Relaxed structures from a DFT study of these cases:
- the reaction SiMe3(NEt2) → C7H18NSi* + H* (by C-H scission; SiMe3(NEt2) = (diethylamino)trimethylsilane) on bare Mo(110)
- (diethylamino)trimethylsilane adsorbed on bare Mo(110)
- the reaction SiMe3(NEt2) → SiMe3* + NEt2* (SiMe3(NEt2) = (diethylamino)trimethylsilane) on bare Mo(110)

They can include metastable forms and reference structures, such as a clean host or a free molecule. Learned potentials proposed many of the starting structures, and made any amorphous part.

A slab (C7H19Mo64NSi), relaxed in r2SCAN+rVV10 with the first 32 atoms held:
92
Lattice="10.8912 0 0 -3.6304 10.2683 0 0 0 27.5" pbc="T T F"
Mo 0.908 1.284 6
Mo 3.63 1.284 6
Mo 6.353 1.284 6
Mo 9.076 1.284 6
Mo 0 3.851 6
Mo 2.723 3.851 6
Mo 5.446 3.851 6
Mo 8.168 3.851 6
Mo -0.908 6.418 6
Mo 1.815 6.418 6
Mo 4.538 6.418 6
Mo 7.261 6.418 6
Mo -1.815 8.985 6
Mo 0.908 8.985 6
Mo 3.63 8.985 6
Mo 6.353 8.985 6
Mo 0 0 8.223
Mo 2.723 0 8.223
Mo 5.446 0 8.223
Mo 8.168 0 8.223
Mo -0.908 2.567 8.223
Mo 1.815 2.567 8.223
Mo 4.538 2.567 8.223
Mo 7.261 2.567 8.223
Mo -1.815 5.134 8.223
Mo 0.908 5.134 8.223
Mo 3.63 5.134 8.223
Mo 6.353 5.134 8.223
Mo -2.723 7.701 8.223
Mo 0 7.701 8.223
Mo 2.723 7.701 8.223
Mo 5.446 7.701 8.223
Mo 3.632 1.28 10.449
Mo 8.171 3.849 10.444
Mo 0 3.854 10.447
Mo -0.908 6.419 10.447
Mo 0.907 8.985 10.447
Mo 0.906 1.284 10.459
Mo 6.347 1.286 10.451
Mo 9.076 1.282 10.452
Mo 2.73 3.852 10.461
Mo 5.431 3.86 10.464
Mo 1.831 6.406 10.463
Mo 4.535 6.418 10.462
Mo 7.261 6.416 10.454
Mo -1.814 8.987 10.459
Mo 3.629 8.982 10.453
Mo 6.351 8.983 10.46
Mo 8.163 0.015 12.59
Mo 1.784 2.55 12.558
Mo 4.553 2.566 12.602
Mo 7.287 2.557 12.577
Mo 9.969 2.571 12.593
Mo -1.804 5.132 12.583
Mo 0.905 5.124 12.575
Mo 6.382 5.137 12.557
Mo -2.708 7.708 12.585
Mo -0.01 7.705 12.577
Mo 2.717 7.706 12.582
Mo 5.449 7.716 12.591
Mo -3.628 10.265 12.593
Mo -0.911 10.258 12.59
Mo 1.816 10.265 12.577
Mo 3.619 5.159 12.714
H 5.106 3.1 14.593
H 4.915 7.371 14.831
H 3.326 2.877 14.888
H 6.147 5.043 14.877
H 1.254 6.937 15.245
C 4.248 3.317 15.287
H 1.004 3.938 15.292
N 4.09 4.797 15.276
H 2.802 7.725 15.547
C 5.403 5.406 15.62
C 5.441 6.916 15.69
H 6.477 7.256 15.687
C 2.075 7.022 15.964
H 4.759 1.538 16.323
C 1.375 4.087 16.314
Si 2.754 5.336 16.386
C 4.614 2.59 16.577
H 5.763 5.005 16.577
H 4.952 7.315 16.58
H 1.638 3.108 16.718
H 0.535 4.474 16.899
H 1.671 7.478 16.874
H 5.543 2.952 17.018
H 3.822 2.648 17.323
C 3.401 5.426 18.148
H 4.118 6.234 18.3
H 3.862 4.502 18.498
H 2.548 5.632 18.801

A slab (C7H19Mo64NSi), relaxed in r2SCAN+rVV10 with the first 32 atoms held:
92
Lattice="10.8912 0 0 -3.6304 10.2683 0 0 0 27.5" pbc="T T F"
Mo 0.908 1.284 6
Mo 3.63 1.284 6
Mo 6.353 1.284 6
Mo 9.076 1.284 6
Mo 0 3.851 6
Mo 2.723 3.851 6
Mo 5.446 3.851 6
Mo 8.168 3.851 6
Mo -0.908 6.418 6
Mo 1.815 6.418 6
Mo 4.538 6.418 6
Mo 7.261 6.418 6
Mo -1.815 8.985 6
Mo 0.908 8.985 6
Mo 3.63 8.985 6
Mo 6.353 8.985 6
Mo 0 0 8.223
Mo 2.723 0 8.223
Mo 5.446 0 8.223
Mo 8.168 0 8.223
Mo -0.908 2.567 8.223
Mo 1.815 2.567 8.223
Mo 4.538 2.567 8.223
Mo 7.261 2.567 8.223
Mo -1.815 5.134 8.223
Mo 0.908 5.134 8.223
Mo 3.63 5.134 8.223
Mo 6.353 5.134 8.223
Mo -2.723 7.701 8.223
Mo 0 7.701 8.223
Mo 2.723 7.701 8.223
Mo 5.446 7.701 8.223
Mo 6.353 1.284 10.448
Mo 8.168 3.851 10.449
Mo -0.91 6.419 10.445
Mo 7.261 6.414 10.447
Mo 0.909 1.285 10.459
Mo 3.633 1.286 10.454
Mo 9.075 1.282 10.457
Mo 2.727 3.849 10.464
Mo -0.001 3.854 10.452
Mo 5.432 3.862 10.466
Mo 1.83 6.409 10.464
Mo 4.532 6.414 10.459
Mo -1.814 8.986 10.454
Mo 0.914 8.982 10.451
Mo 3.629 8.987 10.45
Mo 6.355 8.986 10.458
Mo 8.17 0.01 12.591
Mo 10.886 0 12.592
Mo 1.803 2.548 12.581
Mo 4.546 2.562 12.597
Mo 7.274 2.562 12.576
Mo 9.967 2.561 12.585
Mo 0.879 5.133 12.56
Mo 6.358 5.145 12.583
Mo 9.064 5.135 12.583
Mo -2.709 7.697 12.593
Mo -0.023 7.71 12.582
Mo 2.709 7.706 12.597
Mo 5.474 7.717 12.556
Mo -0.903 10.252 12.59
Mo 1.815 10.266 12.575
Mo 3.633 5.108 12.704
H 2.304 7.199 14.667
H 2.157 2.871 14.865
H 1.135 5.287 14.882
H 4.095 7.277 14.908
H 4.29 2.555 15.027
H 6.302 6.064 15.146
N 3.205 5.41 15.273
C 3.159 6.896 15.329
H 5.966 2.869 15.501
C 1.857 4.89 15.628
C 1.717 3.388 15.733
C 4.928 2.951 15.831
H 0.66 3.127 15.783
C 6.024 5.813 16.179
Si 4.526 4.718 16.307
H 2.793 8.669 16.439
H 2.215 2.973 16.611
H 1.528 5.33 16.578
H 6.878 5.285 16.614
H 4.788 2.272 16.677
H 5.906 6.757 16.716
C 2.901 7.604 16.655
H 1.983 7.274 17.143
H 3.732 7.487 17.349
C 3.993 4.684 18.109
H 3.105 4.075 18.288
H 3.812 5.673 18.529
H 4.808 4.23 18.682

A slab (C7H19Mo64NSi), relaxed in r2SCAN+rVV10 with the first 32 atoms held:
92
Lattice="10.8912 0 0 -3.6304 10.2683 0 0 0 27.5" pbc="T T F"
Mo 0.908 1.284 6
Mo 3.63 1.284 6
Mo 6.353 1.284 6
Mo 9.076 1.284 6
Mo 0 3.851 6
Mo 2.723 3.851 6
Mo 5.446 3.851 6
Mo 8.168 3.851 6
Mo -0.908 6.418 6
Mo 1.815 6.418 6
Mo 4.538 6.418 6
Mo 7.261 6.418 6
Mo -1.815 8.985 6
Mo 0.908 8.985 6
Mo 3.63 8.985 6
Mo 6.353 8.985 6
Mo 0 0 8.223
Mo 2.723 0 8.223
Mo 5.446 0 8.223
Mo 8.168 0 8.223
Mo -0.908 2.567 8.223
Mo 1.815 2.567 8.223
Mo 4.538 2.567 8.223
Mo 7.261 2.567 8.223
Mo -1.815 5.134 8.223
Mo 0.908 5.134 8.223
Mo 3.63 5.134 8.223
Mo 6.353 5.134 8.223
Mo -2.723 7.701 8.223
Mo 0 7.701 8.223
Mo 2.723 7.701 8.223
Mo 5.446 7.701 8.223
Mo 6.356 1.281 10.445
Mo 8.166 3.851 10.447
Mo 0.906 8.985 10.447
Mo 3.626 8.983 10.449
Mo 0.909 1.285 10.459
Mo 3.632 1.285 10.452
Mo 9.079 1.282 10.457
Mo 0.002 3.854 10.454
Mo 2.72 3.855 10.457
Mo 5.431 3.859 10.46
Mo -0.904 6.416 10.45
Mo 1.828 6.405 10.472
Mo 4.535 6.413 10.465
Mo 7.264 6.415 10.45
Mo -1.818 8.983 10.456
Mo 6.353 8.984 10.458
Mo 0.006 0.006 12.598
Mo 5.444 0.01 12.574
Mo 8.17 0.012 12.589
Mo 7.272 2.546 12.575
Mo 1.809 2.552 12.576
Mo 4.529 2.55 12.562
Mo 9.975 2.561 12.589
Mo -1.815 5.132 12.576
Mo 0.898 5.126 12.601
Mo 6.373 5.117 12.598
Mo -2.713 7.706 12.594
Mo -0.019 7.71 12.574
Mo 2.709 7.719 12.591
Mo 5.467 7.734 12.557
Mo -0.906 10.257 12.595
Mo 3.642 5.153 12.696
H 6.138 5.582 14.676
H 2.312 7.308 14.757
H 5.576 3.889 14.967
H 1.129 5.458 15.133
H 4.913 7.34 15.084
H 3.556 2.231 15.259
H 0.918 3.708 15.291
C 5.566 4.904 15.368
N 4.171 5.401 15.359
C 2.869 7.548 15.685
H 3.021 8.627 15.731
C 1.275 4.604 15.81
C 4.197 6.832 15.753
C 3.573 2.624 16.284
Si 3.051 4.408 16.37
H 7.371 4.569 16.441
H 2.185 7.262 16.487
H 4.565 2.437 16.7
H 0.608 4.77 16.662
C 6.366 4.933 16.667
H 4.6 6.936 16.768
H 2.854 2.027 16.853
H 6.465 5.935 17.083
H 5.935 4.276 17.423
C 3.137 4.971 18.159
H 2.764 5.987 18.303
H 4.141 4.921 18.583
H 2.498 4.31 18.752

A slab (C7H19Mo64NSi), relaxed in r2SCAN+rVV10 with the first 32 atoms held:
92
Lattice="10.8912 0 0 -3.6304 10.2683 0 0 0 27.5" pbc="T T F"
Mo 0.908 1.284 6
Mo 3.63 1.284 6
Mo 6.353 1.284 6
Mo 9.076 1.284 6
Mo 0 3.851 6
Mo 2.723 3.851 6
Mo 5.446 3.851 6
Mo 8.168 3.851 6
Mo -0.908 6.418 6
Mo 1.815 6.418 6
Mo 4.538 6.418 6
Mo 7.261 6.418 6
Mo -1.815 8.985 6
Mo 0.908 8.985 6
Mo 3.63 8.985 6
Mo 6.353 8.985 6
Mo 0 0 8.223
Mo 2.723 0 8.223
Mo 5.446 0 8.223
Mo 8.168 0 8.223
Mo -0.908 2.567 8.223
Mo 1.815 2.567 8.223
Mo 4.538 2.567 8.223
Mo 7.261 2.567 8.223
Mo -1.815 5.134 8.223
Mo 0.908 5.134 8.223
Mo 3.63 5.134 8.223
Mo 6.353 5.134 8.223
Mo -2.723 7.701 8.223
Mo 0 7.701 8.223
Mo 2.723 7.701 8.223
Mo 5.446 7.701 8.223
Mo 9.073 1.286 10.448
Mo 1.815 6.417 10.447
Mo 4.534 6.417 10.448
Mo 3.632 8.983 10.445
Mo 0.91 1.287 10.454
Mo 3.627 1.288 10.457
Mo 6.336 1.292 10.462
Mo 0.004 3.849 10.45
Mo 2.736 3.837 10.47
Mo 5.443 3.846 10.466
Mo 8.172 3.848 10.451
Mo -0.91 6.416 10.457
Mo 7.26 6.417 10.459
Mo -1.813 8.986 10.459
Mo 0.909 8.986 10.452
Mo 6.355 8.985 10.456
Mo 7.282 2.549 12.6
Mo -0.906 2.565 12.577
Mo 1.806 2.555 12.599
Mo -1.805 5.137 12.592
Mo 0.891 5.14 12.574
Mo 3.616 5.151 12.59
Mo 6.371 5.17 12.556
Mo -2.72 7.708 12.596
Mo 0.001 7.688 12.594
Mo 2.721 7.708 12.576
Mo 5.446 7.713 12.591
Mo 4.549 10.246 12.575
Mo -0.914 10.251 12.575
Mo 1.804 10.252 12.561
Mo 7.252 10.26 12.589
Mo 4.547 2.59 12.698
H 7.055 3.079 14.651
H 3.211 4.767 14.775
H 6.528 1.368 14.94
H 2.067 2.85 15.144
H 5.802 4.808 15.082
H 1.02 9.969 15.239
H 1.878 1.097 15.317
C 6.504 2.383 15.345
N 5.099 2.852 15.353
C 3.763 4.977 15.711
C 2.226 2.002 15.825
C 5.103 4.282 15.756
H 3.9 6.055 15.794
C 4.575 0.064 16.272
Si 4.009 1.834 16.37
H 8.328 2.078 16.396
H 3.085 4.652 16.504
C 7.319 2.423 16.634
H 1.565 2.17 16.682
H 5.518 4.385 16.767
H 0.197 9.699 16.761
H 1.904 10.156 16.764
H 7.405 3.427 17.049
H 6.909 1.758 17.395
C 4.099 2.387 18.163
H 3.707 3.394 18.316
H 5.107 2.353 18.577
H 3.478 1.709 18.756

A slab (C7H19Mo64NSi), relaxed in r2SCAN+rVV10 with the first 32 atoms held:
92
Lattice="10.8912 0 0 -3.6304 10.2683 0 0 0 27.5" pbc="T T F"
Mo 0.908 1.284 6
Mo 3.63 1.284 6
Mo 6.353 1.284 6
Mo 9.076 1.284 6
Mo 0 3.851 6
Mo 2.723 3.851 6
Mo 5.446 3.851 6
Mo 8.168 3.851 6
Mo -0.908 6.418 6
Mo 1.815 6.418 6
Mo 4.538 6.418 6
Mo 7.261 6.418 6
Mo -1.815 8.985 6
Mo 0.908 8.985 6
Mo 3.63 8.985 6
Mo 6.353 8.985 6
Mo 0 0 8.223
Mo 2.723 0 8.223
Mo 5.446 0 8.223
Mo 8.168 0 8.223
Mo -0.908 2.567 8.223
Mo 1.815 2.567 8.223
Mo 4.538 2.567 8.223
Mo 7.261 2.567 8.223
Mo -1.815 5.134 8.223
Mo 0.908 5.134 8.223
Mo 3.63 5.134 8.223
Mo 6.353 5.134 8.223
Mo -2.723 7.701 8.223
Mo 0 7.701 8.223
Mo 2.723 7.701 8.223
Mo 5.446 7.701 8.223
Mo 3.629 1.283 10.447
Mo 6.35 1.282 10.449
Mo 5.449 3.848 10.444
Mo 7.258 6.419 10.448
Mo 6.356 8.982 10.45
Mo 0.904 1.283 10.455
Mo 9.075 1.282 10.459
Mo 0.002 3.851 10.458
Mo 2.725 3.852 10.451
Mo 8.171 3.85 10.458
Mo -0.906 6.421 10.456
Mo 1.812 6.422 10.457
Mo 4.522 6.426 10.461
Mo -1.812 8.983 10.451
Mo 0.92 8.972 10.472
Mo 3.628 8.979 10.465
Mo 0.009 0.003 12.595
Mo 2.703 0.009 12.572
Mo 5.434 0.017 12.587
Mo 8.19 0.032 12.556
Mo -0.903 2.571 12.597
Mo 1.815 2.554 12.593
Mo 4.535 2.577 12.574
Mo 7.261 2.579 12.59
Mo 0.902 5.113 12.572
Mo 3.622 5.117 12.561
Mo 6.364 5.113 12.575
Mo 9.067 5.126 12.589
Mo -0.009 7.691 12.607
Mo 5.467 7.684 12.601
Mo 8.166 7.699 12.576
Mo 2.735 7.723 12.696
H 5.225 8.143 14.682
H 1.404 9.935 14.758
H 4.641 6.455 14.968
H 0.253 8.064 15.038
H 4.002 9.917 15.084
H 2.595 4.81 15.232
H -0.03 6.323 15.256
N 3.247 7.98 15.347
C 4.638 7.471 15.368
C 0.346 7.226 15.748
C 3.283 9.41 15.749
C 1.961 10.139 15.694
H 5.752 0.946 15.77
C 2.61 5.203 16.256
Si 2.107 6.993 16.341
H 6.427 7.11 16.457
H 1.271 9.836 16.484
H -0.335 7.456 16.573
H 3.597 5.003 16.679
C 5.427 7.49 16.674
H 1.88 4.615 16.822
H 3.689 9.504 16.764
H 5.538 8.492 17.09
H 4.978 6.842 17.427
C 2.175 7.538 18.137
H 1.845 8.568 18.286
H 3.166 7.437 18.582
H 1.494 6.899 18.707

A slab (C7H19Mo64NSi), relaxed in r2SCAN+rVV10 with the first 32 atoms held:
92
Lattice="10.8912 0 0 -3.6304 10.2683 0 0 0 27.5" pbc="T T F"
Mo 0.908 1.284 6
Mo 3.63 1.284 6
Mo 6.353 1.284 6
Mo 9.076 1.284 6
Mo 0 3.851 6
Mo 2.723 3.851 6
Mo 5.446 3.851 6
Mo 8.168 3.851 6
Mo -0.908 6.418 6
Mo 1.815 6.418 6
Mo 4.538 6.418 6
Mo 7.261 6.418 6
Mo -1.815 8.985 6
Mo 0.908 8.985 6
Mo 3.63 8.985 6
Mo 6.353 8.985 6
Mo 0 0 8.223
Mo 2.723 0 8.223
Mo 5.446 0 8.223
Mo 8.168 0 8.223
Mo -0.908 2.567 8.223
Mo 1.815 2.567 8.223
Mo 4.538 2.567 8.223
Mo 7.261 2.567 8.223
Mo -1.815 5.134 8.223
Mo 0.908 5.134 8.223
Mo 3.63 5.134 8.223
Mo 6.353 5.134 8.223
Mo -2.723 7.701 8.223
Mo 0 7.701 8.223
Mo 2.723 7.701 8.223
Mo 5.446 7.701 8.223
Mo 0.906 1.285 10.449
Mo 3.637 1.282 10.461
Mo 6.351 1.282 10.457
Mo 9.078 1.283 10.454
Mo 2.724 3.849 10.453
Mo 5.443 3.849 10.458
Mo -0.001 3.851 10.454
Mo 8.168 3.85 10.46
Mo -0.905 6.419 10.459
Mo 1.817 6.417 10.453
Mo 4.54 6.417 10.451
Mo 7.261 6.417 10.459
Mo -1.814 8.986 10.454
Mo 0.906 8.982 10.453
Mo 3.628 8.987 10.455
Mo 6.354 8.985 10.452
Mo 2.709 -0.001 12.573
Mo 5.45 0 12.618
Mo 10.89 -0.001 12.587
Mo -0.904 2.568 12.589
Mo 1.808 2.571 12.578
Mo 4.537 2.579 12.601
Mo 7.272 2.579 12.572
Mo -1.814 5.131 12.593
Mo 0.908 5.129 12.588
Mo 3.631 5.139 12.584
Mo 6.352 5.14 12.593
Mo 0 7.692 12.593
Mo 2.731 7.688 12.571
Mo 5.446 7.698 12.59
Mo 8.159 7.697 12.584
Mo 4.552 10.267 12.585
H 5.521 0.268 14.745
H 0.134 7.954 15.158
H 1.855 0.187 15.347
H 5.225 2.54 15.26
H 4.257 10.112 15.401
H 3.484 2.361 15.566
H 2.135 9.013 15.632
C 2.141 10.094 15.778
H 7.29 1.375 16.041
C 4.448 2.573 16.038
C 7.179 0.291 16.109
C -0.044 7.815 16.235
H -0.951 7.213 16.33
C 1.807 0.024 16.432
H 4.427 3.598 16.416
H 0.792 7.233 16.629
H -2.703 9.67 16.622
N 4.768 0.183 16.73
H 1.629 0.999 16.897
Si -0.267 9.47 17.066
H 3.828 10.238 17.115
C 4.743 1.579 17.157
H 5.694 1.84 17.637
H 3.979 1.679 17.933
C -0.425 9.248 18.916
H -1.314 8.66 19.158
H 0.446 8.729 19.323
H -0.517 10.204 19.438

A slab (C7H19Mo64NSi), relaxed in r2SCAN+rVV10 with the first 32 atoms held:
92
Lattice="10.8912 0 0 -3.6304 10.2683 0 0 0 27.5" pbc="T T F"
Mo 0.908 1.284 6
Mo 3.63 1.284 6
Mo 6.353 1.284 6
Mo 9.076 1.284 6
Mo 0 3.851 6
Mo 2.723 3.851 6
Mo 5.446 3.851 6
Mo 8.168 3.851 6
Mo -0.908 6.418 6
Mo 1.815 6.418 6
Mo 4.538 6.418 6
Mo 7.261 6.418 6
Mo -1.815 8.985 6
Mo 0.908 8.985 6
Mo 3.63 8.985 6
Mo 6.353 8.985 6
Mo 0 0 8.223
Mo 2.723 0 8.223
Mo 5.446 0 8.223
Mo 8.168 0 8.223
Mo -0.908 2.567 8.223
Mo 1.815 2.567 8.223
Mo 4.538 2.567 8.223
Mo 7.261 2.567 8.223
Mo -1.815 5.134 8.223
Mo 0.908 5.134 8.223
Mo 3.63 5.134 8.223
Mo 6.353 5.134 8.223
Mo -2.723 7.701 8.223
Mo 0 7.701 8.223
Mo 2.723 7.701 8.223
Mo 5.446 7.701 8.223
Mo 6.349 1.29 10.44
Mo 2.727 3.844 10.449
Mo 8.169 3.849 10.446
Mo 0 3.852 10.449
Mo -0.914 6.417 10.438
Mo 6.361 8.986 10.446
Mo 0.906 1.284 10.459
Mo 3.631 1.29 10.458
Mo 9.078 1.284 10.453
Mo 5.433 3.86 10.463
Mo 1.825 6.407 10.462
Mo 4.534 6.417 10.465
Mo 7.255 6.423 10.457
Mo -1.821 8.986 10.46
Mo 0.908 8.98 10.453
Mo 3.635 8.98 10.457
Mo 2.695 0.018 12.587
Mo 8.175 0.018 12.571
Mo 7.267 2.545 12.561
Mo 1.794 2.555 12.577
Mo 4.534 2.566 12.608
Mo 9.981 2.571 12.589
Mo -1.796 5.143 12.565
Mo 6.397 5.119 12.59
Mo 0.906 5.15 12.565
Mo -2.722 7.715 12.584
Mo -0.007 7.718 12.601
Mo 5.416 7.675 12.631
Mo 1.811 10.26 12.589
Mo 7.249 10.261 12.599
Mo 3.632 5.111 12.69
Mo 2.77 7.71 12.657
H 1.402 8.625 13.699
C 3.881 7.113 14.595
H 5.015 7.155 14.59
H 7.071 5.066 14.779
H 1.526 5.989 14.864
H 4.04 2.651 15.004
N 3.599 5.652 14.954
H 1.877 3.439 15.086
H 5.736 2.569 15.523
H 3.959 9.066 15.474
C 2.241 5.53 15.571
C 6.571 5.406 15.707
C 3.516 8.099 15.716
C 4.751 2.963 15.787
H 6.724 6.483 15.789
H 2.442 8.254 15.813
C 1.788 4.128 15.934
Si 4.827 4.822 16.009
H 0.731 4.168 16.202
H 7.165 4.927 16.496
H 2.199 6.151 16.472
H 4.418 2.453 16.696
H 3.911 7.776 16.687
H 2.335 3.703 16.776
C 4.511 5.236 17.814
H 4.779 6.268 18.048
H 3.486 5.07 18.147
H 5.157 4.592 18.42

A slab (C7H19Mo64NSi), relaxed in r2SCAN+rVV10 with the first 32 atoms held:
92
Lattice="10.8912 0 0 -3.6304 10.2683 0 0 0 27.5" pbc="T T F"
Mo 0.908 1.284 6
Mo 3.63 1.284 6
Mo 6.353 1.284 6
Mo 9.076 1.284 6
Mo 0 3.851 6
Mo 2.723 3.851 6
Mo 5.446 3.851 6
Mo 8.168 3.851 6
Mo -0.908 6.418 6
Mo 1.815 6.418 6
Mo 4.538 6.418 6
Mo 7.261 6.418 6
Mo -1.815 8.985 6
Mo 0.908 8.985 6
Mo 3.63 8.985 6
Mo 6.353 8.985 6
Mo 0 0 8.223
Mo 2.723 0 8.223
Mo 5.446 0 8.223
Mo 8.168 0 8.223
Mo -0.908 2.567 8.223
Mo 1.815 2.567 8.223
Mo 4.538 2.567 8.223
Mo 7.261 2.567 8.223
Mo -1.815 5.134 8.223
Mo 0.908 5.134 8.223
Mo 3.63 5.134 8.223
Mo 6.353 5.134 8.223
Mo -2.723 7.701 8.223
Mo 0 7.701 8.223
Mo 2.723 7.701 8.223
Mo 5.446 7.701 8.223
Mo 2.728 3.842 10.441
Mo -0.91 6.421 10.45
Mo 7.258 6.42 10.442
Mo 6.361 8.983 10.444
Mo 0.911 1.28 10.451
Mo 3.637 1.272 10.454
Mo 6.345 1.291 10.46
Mo 9.069 1.29 10.47
Mo -0.003 3.848 10.457
Mo 8.168 3.848 10.453
Mo 5.442 3.855 10.451
Mo 1.828 6.409 10.467
Mo 4.526 6.421 10.457
Mo -1.82 8.987 10.454
Mo 0.918 8.986 10.457
Mo 3.619 9.001 10.457
Mo 4.565 10.267 12.541
Mo 0.015 0.015 12.596
Mo 2.71 0.002 12.579
Mo -0.891 2.55 12.572
Mo 1.832 2.555 12.576
Mo 4.517 2.587 12.591
Mo 0.871 5.111 12.558
Mo 6.366 5.147 12.562
Mo 9.068 5.149 12.577
Mo 2.667 7.634 12.643
Mo -2.716 7.703 12.589
Mo -0.03 7.703 12.576
Mo 5.483 7.72 12.558
Mo 7.259 2.595 12.701
Mo 3.687 5.178 12.676
Mo 1.826 10.239 12.705
N 3.181 6.429 14.437
H 2.129 9.311 14.577
H 8.133 2.805 14.662
H 1.466 5.206 14.702
H 4.901 7.657 14.672
Si 5.649 1.746 14.801
H 5.557 5.271 15.289
C 2.117 5.875 15.304
C 4.253 6.991 15.285
H 0.716 7.524 15.294
C 2.106 10.167 15.309
C 7.32 2.501 15.373
H 4.119 3.448 15.86
H 7.111 3.415 15.933
H 1.242 9.941 15.936
H 3.027 10.022 15.879
H 3.464 1.816 15.979
H 7.82 1.779 16.025
C 4.379 2.409 16.049
H 2.565 5.189 16.034
C 5.147 5.996 16.003
C 1.228 6.878 16.017
H 3.814 7.687 16.012
H 5.983 6.521 16.47
H 0.463 6.347 16.588
H 1.788 7.512 16.706
H 4.613 5.448 16.781
H 4.779 2.326 17.066

A slab (C7H19Mo64NSi), relaxed in r2SCAN+rVV10 with the first 32 atoms held:
92
Lattice="10.8912 0 0 -3.6304 10.2683 0 0 0 27.5" pbc="T T F"
Mo 0.908 1.284 6
Mo 3.63 1.284 6
Mo 6.353 1.284 6
Mo 9.076 1.284 6
Mo 0 3.851 6
Mo 2.723 3.851 6
Mo 5.446 3.851 6
Mo 8.168 3.851 6
Mo -0.908 6.418 6
Mo 1.815 6.418 6
Mo 4.538 6.418 6
Mo 7.261 6.418 6
Mo -1.815 8.985 6
Mo 0.908 8.985 6
Mo 3.63 8.985 6
Mo 6.353 8.985 6
Mo 0 0 8.223
Mo 2.723 0 8.223
Mo 5.446 0 8.223
Mo 8.168 0 8.223
Mo -0.908 2.567 8.223
Mo 1.815 2.567 8.223
Mo 4.538 2.567 8.223
Mo 7.261 2.567 8.223
Mo -1.815 5.134 8.223
Mo 0.908 5.134 8.223
Mo 3.63 5.134 8.223
Mo 6.353 5.134 8.223
Mo -2.723 7.701 8.223
Mo 0 7.701 8.223
Mo 2.723 7.701 8.223
Mo 5.446 7.701 8.223
Mo 2.728 3.841 10.442
Mo -0.909 6.42 10.449
Mo 7.259 6.419 10.441
Mo 6.361 8.983 10.444
Mo 0.911 1.279 10.452
Mo 3.638 1.272 10.453
Mo 6.346 1.29 10.458
Mo 9.069 1.291 10.469
Mo -0.003 3.847 10.456
Mo 8.168 3.849 10.452
Mo 5.441 3.854 10.451
Mo 1.829 6.409 10.467
Mo 4.526 6.421 10.457
Mo -1.819 8.987 10.454
Mo 0.919 8.986 10.457
Mo 3.619 9 10.457
Mo 8.194 0 12.541
Mo 0.014 0.013 12.596
Mo 2.711 0.001 12.579
Mo -0.892 2.55 12.572
Mo 1.833 2.555 12.575
Mo 4.519 2.588 12.591
Mo 0.874 5.111 12.557
Mo 6.366 5.147 12.564
Mo 9.067 5.149 12.578
Mo 2.667 7.635 12.643
Mo -2.715 7.701 12.588
Mo -0.028 7.702 12.574
Mo 5.482 7.717 12.557
Mo 7.258 2.594 12.702
Mo 3.689 5.177 12.679
Mo 1.828 10.239 12.706
N 3.181 6.429 14.437
H 2.139 9.313 14.576
H 8.133 2.819 14.651
H 1.456 5.218 14.697
H 4.905 7.651 14.669
Si 5.652 1.749 14.801
H 5.551 5.275 15.315
C 2.114 5.877 15.302
C 4.249 6.997 15.285
H 0.726 7.537 15.308
C 2.109 10.17 15.308
C 7.325 2.505 15.364
H 7.114 3.416 15.929
H 4.142 3.453 15.883
H 1.244 9.942 15.933
H 3.03 10.027 15.88
H 3.469 1.827 15.979
H 7.832 1.783 16.009
H 2.559 5.181 16.026
C 5.134 6.005 16.02
C 1.233 6.88 16.025
H 3.81 7.702 16.002
C 4.39 2.408 16.058
H 5.966 6.534 16.49
H 0.466 6.35 16.592
H 1.799 7.504 16.72
H 4.593 5.464 16.798
H 4.789 2.305 17.073
